Relaxed structures from a DFT study of the aqueous cleavage of the Si-N bond of Si(NH2)2(OH)-NHSiH3 (a cluster model of silicon nitride) by water (helped by acetic acid); 3 further explicit waters

They can include metastable forms and fragments. Learned potentials proposed many of the starting structures.

The reactants' complex (2 C, 21 H, 3 N, 7 O and 2 Si atoms, singlet), relaxed in B3LYP-D4 in a continuum of water:
35
pbc="F F F"
N -1.368 -0.151 -1.008
Si -1.138 -1.04 0.435
N 0.242 -0.16 1.248
O -0.628 -2.578 0.332
N -2.512 -1.008 1.421
Si -3.161 -2.253 2.452
O -0.367 2.576 1.826
C 2.145 0.245 -3.041
C 2.156 0.682 -1.591
O 2.065 1.912 -1.315
O 2.215 -0.224 -0.7
O -0.655 2.647 -0.866
O 2.45 2.696 1.31
O 1.614 -2.799 -1.077
H -0.642 -0.228 -1.723
H -2.28 -0.25 -1.455
H 1.072 -0.082 0.604
H -0.014 0.808 1.542
H 0.2 -2.759 -0.204
H -3.05 -0.139 1.41
H -4.181 -1.62 3.32
H -2.087 -2.849 3.283
H -3.798 -3.348 1.677
H -0.589 2.747 0.874
H -1.105 2.922 2.35
H 1.141 -0.151 -3.269
H 2.864 -0.57 -3.207
H 2.354 1.082 -3.72
H 0.565 -0.652 2.09
H 1.445 -2.98 -2.014
H -1.023 1.732 -0.912
H 1.54 2.744 1.66
H 2.324 2.381 0.382
H 1.911 -1.847 -1.04
H 0.294 2.512 -1.075

The products' complex (2 C, 21 H, 3 N, 7 O and 2 Si atoms, singlet), relaxed in B3LYP-D4 in a continuum of water:
35
pbc="F F F"
N 2.951 1.516 0.603
Si 1.721 0.261 1.449
N 0.543 -1.007 2.366
O 2.768 0.3 2.749
N -0.134 2.204 -1.578
Si 0.029 0.839 -2.645
O -2.802 2.422 -0.757
C -1.884 -3.281 -1.322
C -0.959 -2.583 -0.343
O 0.291 -2.685 -0.517
O -1.483 -1.904 0.593
O 0.536 1.407 1.326
O 1.982 -0.779 0.199
O -2.077 0.708 1.294
H 3.893 1.125 0.505
H 3.047 2.385 1.137
H -0.234 -1.34 1.749
H 1.045 -1.849 2.666
H 2.641 1.78 -0.337
H 0.207 2.064 -0.619
H -0.535 1.233 -3.96
H 1.426 0.375 -2.862
H -0.754 -0.279 -2.075
H 2.565 -0.236 3.528
H -1.883 2.398 -1.146
H -1.384 -4.127 -1.814
H -2.805 -3.617 -0.826
H -2.167 -2.55 -2.099
H 0.109 -0.613 3.208
H -1.996 -0.197 0.923
H -0.421 1.147 1.398
H 0.228 3.093 -1.928
H -3.375 2.039 -1.44
H -2.423 1.269 0.56
H 1.333 -1.518 0.016

An intermediate (2 C, 21 H, 3 N, 7 O and 2 Si atoms, singlet), relaxed in B3LYP-D4 in a continuum of water:
35
pbc="F F F"
N 1.149 -1.358 1.121
Si 1.545 0.271 0.67
N 3.129 0.227 1.847
O 1.01 1.512 1.661
N 2.515 0.659 -0.709
Si 2.149 0.407 -2.382
O -1.131 -1.147 2.874
C -1.951 -2.249 -1.401
C -2.775 -1.548 -0.338
O -3.951 -1.887 -0.112
O -2.189 -0.596 0.311
O 0.024 0.335 -0.393
O -0.928 2.693 -0.995
O -3.089 1.971 0.496
H 0.604 -1.91 0.46
H 1.873 -1.95 1.523
H 3.828 -0.467 1.562
H 3.606 1.133 1.876
H 0.133 1.871 1.468
H 3.49 0.902 -0.54
H 3.421 0.577 -3.132
H 1.623 -0.955 -2.653
H 1.165 1.378 -2.927
H -1.719 -0.94 2.12
H -0.261 -1.242 2.418
H -1.595 -1.512 -2.137
H -1.059 -2.696 -0.936
H -2.531 -3.029 -1.908
H 2.873 0.01 2.816
H -2.894 1.002 0.469
H -0.87 -0.13 -0.094
H -1.79 2.55 -0.524
H -1.159 2.802 -1.93
H -3.977 2.063 0.121
H -0.266 1.252 -0.703

An intermediate (2 C, 21 H, 3 N, 7 O and 2 Si atoms, singlet), relaxed in B3LYP-D4 in a continuum of water:
35
pbc="F F F"
N -1.47 -1.577 -1.157
Si 0.326 -0.652 -1.293
N -0.543 0.729 -1.955
O 0.345 -0.867 0.378
N 0.886 -1.95 -2.311
Si 2.513 -2.239 -2.802
O 2.287 2.098 0.683
C 0.627 1.009 3.996
C -0.476 1.075 2.98
O -1.464 0.341 3.013
O -0.28 1.979 2.04
O 1.882 0.169 -1.255
O -1.896 2.036 0.07
O -3.198 -0.228 0.951
H -2.106 -1.091 -0.508
H -1.36 -2.526 -0.788
H 0.031 1.439 -2.408
H -1.349 0.544 -2.551
H -1.962 -1.667 -2.051
H -2.573 1.356 0.285
H 2.505 -3.468 -3.641
H 3.087 -1.139 -3.624
H 3.452 -2.473 -1.672
H 1.122 -0.488 0.811
H 1.45 2.099 1.183
H 0.919 2.02 4.313
H 1.506 0.545 3.519
H 0.323 0.405 4.859
H -1.369 1.606 -0.672
H -2.637 -0.066 1.746
H 2.133 0.62 -2.073
H 0.224 -2.665 -2.607
H 2.149 1.42 -0.02
H -4.097 -0.367 1.282
H -0.987 1.972 1.28

An intermediate (2 C, 21 H, 3 N, 7 O and 2 Si atoms, singlet), relaxed in B3LYP-D4 in a continuum of water:
35
pbc="F F F"
N -0.621 -0.839 2.769
Si -0.942 0.232 1.129
N -1.226 1.244 -0.543
O 0.222 1.299 1.632
N -2.58 0.484 1.626
Si -3.919 1.388 0.998
O -0.462 -1.106 0.27
C 1.381 -0.576 -4.224
C 0.763 -0.266 -2.874
O 0.94 0.895 -2.391
O 0.116 -1.178 -2.281
O 2.272 1.581 -0.087
O 3.73 -0.621 0.738
O 1.782 -2.537 0.883
H -1.19 -1.69 2.823
H -0.792 -0.308 3.629
H -1.403 2.241 -0.384
H -0.385 1.195 -1.156
H 0.358 -1.139 2.808
H -2.831 0.042 2.509
H -5.052 1.217 1.938
H -4.327 0.917 -0.353
H -3.606 2.836 0.865
H 0.968 1.482 0.999
H 1.858 1.306 -0.937
H 1.275 0.281 -4.904
H 0.942 -1.476 -4.675
H 2.461 -0.749 -4.077
H -1.992 0.892 -1.127
H 0.936 -2.057 0.698
H 2.826 0.811 0.188
H 3.049 -1.332 0.85
H 4.085 -0.471 1.627
H 1.658 -2.943 1.754
H -0.292 -1.056 -0.721

An intermediate (2 C, 21 H, 3 N, 7 O and 2 Si atoms, singlet), relaxed in B3LYP-D4 in a continuum of water:
35
pbc="F F F"
N 0.223 0.031 2.583
Si -0.424 0.941 0.955
N -0.812 1.844 -0.761
O 0.043 2.457 1.641
N -2.087 1.061 1.549
Si -3.345 -0.062 1.265
O -0.703 -0.597 0.215
C 1.376 -0.413 -4.335
C 1.019 -0.203 -2.875
O 1.613 0.749 -2.267
O 0.166 -0.954 -2.331
O 1.452 0.816 0.295
O 2.679 -1.401 1.183
O 0.428 -2.913 0.939
H -0.196 -0.896 2.691
H -0.065 0.583 3.395
H -1.099 2.808 -0.578
H -0.036 1.88 -1.433
H 1.236 -0.097 2.662
H -2.318 1.868 2.124
H -3.095 -1.426 1.812
H -3.689 -0.245 -0.174
H -4.573 0.451 1.939
H 0.971 2.679 1.488
H 1.528 0.777 -0.726
H 1.18 0.515 -4.895
H 0.804 -1.238 -4.779
H 2.453 -0.623 -4.42
H -1.591 1.388 -1.245
H -0.079 -2.081 0.723
H 1.94 0.002 0.606
H 3.375 -1.71 0.583
H 1.948 -2.068 1.112
H 0.058 -3.232 1.776
H -0.383 -0.693 -0.717

An intermediate (2 C, 21 H, 3 N, 7 O and 2 Si atoms, singlet), relaxed in B3LYP-D4 in a continuum of water:
35
pbc="F F F"
N 0.304 0.062 2.595
Si -0.365 0.952 0.936
N -0.913 1.877 -0.745
O 0.024 2.511 1.631
N -2.024 1.037 1.613
Si -3.287 -0.076 1.34
O -0.765 -0.618 0.239
C 1.524 -0.388 -4.321
C 1.138 -0.256 -2.874
O 1.776 0.694 -2.231
O 0.296 -0.981 -2.337
O 1.297 0.849 0.226
O 2.612 -1.527 1.029
O 0.246 -2.938 1.056
H -0.13 -0.852 2.744
H 0.049 0.644 3.396
H -1.624 2.574 -0.517
H -0.15 2.371 -1.215
H 1.316 -0.081 2.642
H -2.244 1.839 2.199
H -3.045 -1.455 1.855
H -3.698 -0.234 -0.086
H -4.496 0.426 2.063
H 0.941 2.755 1.451
H 1.523 0.748 -1.205
H 1.386 0.579 -4.829
H 0.926 -1.163 -4.815
H 2.593 -0.643 -4.388
H -1.329 1.247 -1.437
H -0.219 -2.086 0.812
H 1.782 0.043 0.507
H 3.179 -1.867 0.322
H 1.835 -2.138 1.054
H -0.077 -3.164 1.941
H -0.382 -0.741 -0.654

An intermediate (2 C, 21 H, 3 N, 7 O and 2 Si atoms, singlet), relaxed in B3LYP-D4 in a continuum of water:
35
pbc="F F F"
N 1.372 0.053 -1.226
Si 1.431 1.093 0.442
N 0.089 2.226 -0.432
O 2.45 -0.111 1.204
N -0.092 -0.043 1.051
Si -1.19 0.635 2.301
O 2.724 1.988 -0.286
C -3.632 -0.856 -2.057
C -2.385 -0.213 -1.482
O -1.339 -0.939 -1.391
O -2.419 0.987 -1.102
O 1.241 2.101 1.842
O 2.169 -2.764 0.694
O -0.425 -3.324 -0.261
H 0.427 -0.297 -1.469
H 1.706 0.611 -2.016
H -0.135 3.027 0.164
H -0.818 1.775 -0.685
H 1.985 -0.764 -1.169
H 0.327 -0.899 1.431
H -0.496 0.625 3.602
H -1.643 1.978 1.902
H -2.358 -0.277 2.362
H 3.387 0.112 1.114
H 2.812 -2.992 0.006
H -3.396 -1.34 -3.017
H -4.442 -0.127 -2.195
H -3.972 -1.648 -1.368
H 0.472 2.618 -1.296
H 0.47 -3.065 0.05
H 1.783 1.802 2.584
H -0.642 -0.378 0.235
H 2.327 -1.803 0.884
H -0.796 -2.519 -0.68
H 3.007 2.729 0.266

An intermediate (2 C, 21 H, 3 N, 7 O and 2 Si atoms, singlet), relaxed in B3LYP-D4 in a continuum of water:
35
pbc="F F F"
N -0.286 -1.056 -2.762
Si 0.667 -1.079 -1.04
N 1.569 -2.43 -1.566
O 1.183 0.473 -1.33
N 1.64 -1.083 0.701
Si 3.354 -0.531 0.697
O -2.97 0.331 -0.952
C -1.428 2.516 2.109
C -0.175 1.838 1.593
O 0.299 0.867 2.257
O 0.322 2.239 0.497
O -0.819 -1.229 -0.3
O -1.216 -1.374 2.4
O -1.612 2.738 -1.465
H 0.345 -0.902 -3.554
H -0.968 -0.292 -2.784
H 1.431 -2.883 -2.464
H 2.232 -2.939 -0.991
H 0.964 1.141 -0.626
H 1.548 -1.999 1.157
H 4.031 -1.027 -0.516
H 4.005 -1.084 1.907
H 3.342 0.943 0.747
H -3.41 -0.086 -1.708
H 1.134 -0.409 1.323
H -1.484 2.466 3.205
H -2.295 1.971 1.699
H -1.491 3.558 1.768
H -0.805 -1.919 -2.955
H -2.218 -0.27 -0.73
H -0.913 -1.34 0.678
H -0.776 -0.501 2.544
H -2.154 -1.222 2.587
H -0.912 2.662 -0.779
H -2.134 1.913 -1.347
